Relaxed surfaces of LiHf3N4 (I4/mmm)

Miller indices refer to the conventional cell with roughly a = 4.5 Å, c = 9.0 Å. A slab's termination, or an adsorbate's site, needn't be the most stable one. Unless it was free, the lattice is the bulk crystal's, which may come from another functional.

A (001) slab (9 Hf, 3 Li and 12 N atoms), relaxed in r2SCAN with the first 8 atoms held:
24
Lattice="4.4566 0 0 0 4.4566 0 0 0 26.2611" pbc="T T F"
Hf 2.228 0 12.042
Hf 0 2.228 12.042
N 2.228 2.228 11.979
N 0 0 12.104
Hf 0 0 14.282
N 2.228 0 14.282
N 0 2.228 14.282
Li 2.228 2.228 14.282
N 0 0 7.428
N 2.228 2.228 7.544
Hf 2.228 0 7.694
Hf 0 2.228 7.694
Li 0 0 9.821
N 2.228 0 9.774
N 0 2.228 9.774
Hf 2.228 2.228 9.805
N 0 0 16.419
Hf 2.228 0 16.595
Hf 0 2.228 16.595
N 2.228 2.228 16.725
Li 0 0 18.74
N 2.228 0 18.681
N 0 2.228 18.681
Hf 2.228 2.228 18.818
